Relaxed crystal structures

V3ReB4 (Pmm2), relaxed in r2SCAN:
{"group": "Pmm2", "cell": {"a": 2.98, "b": 3.051, "c": 8.081}, "sites": [["V", "1a", 0, 0, 0], ["V", "1b", 0, 0.5, 0.4924], ["V", "1c", 0.5, 0, 0.2851], ["Re", "1d", 0.5, 0.5, 0.7907], ["B", "1a", 0, 0, 0.6957], ["B", "1b", 0, 0.5, 0.2051], ["B", "1c", 0.5, 0, 0.5692], ["B", "1d", 0.5, 0.5, 0.0811]]}

W3ReB4 (Pmm2), relaxed in r2SCAN:
{"group": "Pmm2", "cell": {"a": 3.076, "b": 3.136, "c": 8.506}, "sites": [["W", "1a", 0, 0, 0], ["W", "1b", 0, 0.5, 0.4951], ["W", "1c", 0.5, 0, 0.2873], ["Re", "1d", 0.5, 0.5, 0.7791], ["B", "1a", 0, 0, 0.7031], ["B", "1b", 0, 0.5, 0.2013], ["B", "1c", 0.5, 0, 0.5789], ["B", "1d", 0.5, 0.5, 0.0792]]}

W3CoB4 (Pmm2), relaxed in r2SCAN:
{"group": "Pmm2", "cell": {"a": 3.063, "b": 3.122, "c": 8.174}, "sites": [["W", "1a", 0, 0, 0], ["W", "1b", 0, 0.5, 0.5138], ["W", "1c", 0.5, 0, 0.3005], ["Co", "1d", 0.5, 0.5, 0.7808], ["B", "1a", 0, 0, 0.7283], ["B", "1b", 0, 0.5, 0.2087], ["B", "1c", 0.5, 0, 0.6082], ["B", "1d", 0.5, 0.5, 0.0772]]}

TaW2ReB4 (Pmm2), relaxed in r2SCAN:
{"group": "Pmm2", "cell": {"a": 3.066, "b": 3.171, "c": 8.607}, "sites": [["W", "1a", 0, 0, 0], ["W", "1b", 0, 0.5, 0.5027], ["Ta", "1c", 0.5, 0, 0.2911], ["Re", "1d", 0.5, 0.5, 0.7834], ["B", "1a", 0, 0, 0.7072], ["B", "1b", 0, 0.5, 0.1985], ["B", "1c", 0.5, 0, 0.5841], ["B", "1d", 0.5, 0.5, 0.0828]]}

VW2ReB4 (Pmm2), relaxed in r2SCAN:
{"group": "Pmm2", "cell": {"a": 3.03, "b": 3.1, "c": 8.44}, "sites": [["W", "1a", 0, 0, 0], ["V", "1b", 0, 0.5, 0.4986], ["W", "1c", 0.5, 0, 0.2944], ["Re", "1d", 0.5, 0.5, 0.7776], ["B", "1a", 0, 0, 0.6927], ["B", "1b", 0, 0.5, 0.2087], ["B", "1c", 0.5, 0, 0.5727], ["B", "1d", 0.5, 0.5, 0.085]]}

W2CrReB4 (Pmm2), relaxed in r2SCAN:
{"group": "Pmm2", "cell": {"a": 3.07, "b": 3.125, "c": 8.243}, "sites": [["Cr", "1a", 0, 0, 0], ["W", "1b", 0, 0.5, 0.4937], ["W", "1c", 0.5, 0, 0.282], ["Re", "1d", 0.5, 0.5, 0.7889], ["B", "1a", 0, 0, 0.7117], ["B", "1b", 0, 0.5, 0.1919], ["B", "1c", 0.5, 0, 0.5827], ["B", "1d", 0.5, 0.5, 0.0677]]}

W2CrReB4 (Pmm2), no spin, relaxed in r2SCAN:
{"group": "Pmm2", "cell": {"a": 3.043, "b": 3.1, "c": 8.285}, "sites": [["Cr", "1a", 0, 0, 0], ["W", "1b", 0, 0.5, 0.49], ["W", "1c", 0.5, 0, 0.2766], ["Re", "1d", 0.5, 0.5, 0.784], ["B", "1a", 0, 0, 0.7086], ["B", "1b", 0, 0.5, 0.1844], ["B", "1c", 0.5, 0, 0.5788], ["B", "1d", 0.5, 0.5, 0.0617]]}

VWRe2B4 (Pmm2), relaxed in r2SCAN:
{"group": "Pmm2", "cell": {"a": 3.021, "b": 3.065, "c": 8.463}, "sites": [["W", "1a", 0, 0, 0], ["V", "1b", 0, 0.5, 0.4959], ["Re", "1c", 0.5, 0, 0.2943], ["Re", "1d", 0.5, 0.5, 0.7733], ["B", "1a", 0, 0, 0.6889], ["B", "1b", 0, 0.5, 0.2064], ["B", "1c", 0.5, 0, 0.5688], ["B", "1d", 0.5, 0.5, 0.0821]]}

VW2ReB4 (Pmm2), relaxed in r2SCAN:
{"group": "Pmm2", "cell": {"a": 3.047, "b": 3.115, "c": 8.342}, "sites": [["V", "1a", 0, 0, 0], ["W", "1b", 0, 0.5, 0.4983], ["W", "1c", 0.5, 0, 0.2836], ["Re", "1d", 0.5, 0.5, 0.7934], ["B", "1a", 0, 0, 0.7101], ["B", "1b", 0, 0.5, 0.1933], ["B", "1c", 0.5, 0, 0.5834], ["B", "1d", 0.5, 0.5, 0.0727]]}

W2MoReB4 (Pmm2), relaxed in r2SCAN:
{"group": "Pmm2", "cell": {"a": 3.073, "b": 3.13, "c": 8.529}, "sites": [["Mo", "1a", 0, 0, 0], ["W", "1b", 0, 0.5, 0.4923], ["W", "1c", 0.5, 0, 0.286], ["Re", "1d", 0.5, 0.5, 0.7753], ["B", "1a", 0, 0, 0.7017], ["B", "1b", 0, 0.5, 0.1989], ["B", "1c", 0.5, 0, 0.5775], ["B", "1d", 0.5, 0.5, 0.0778]]}
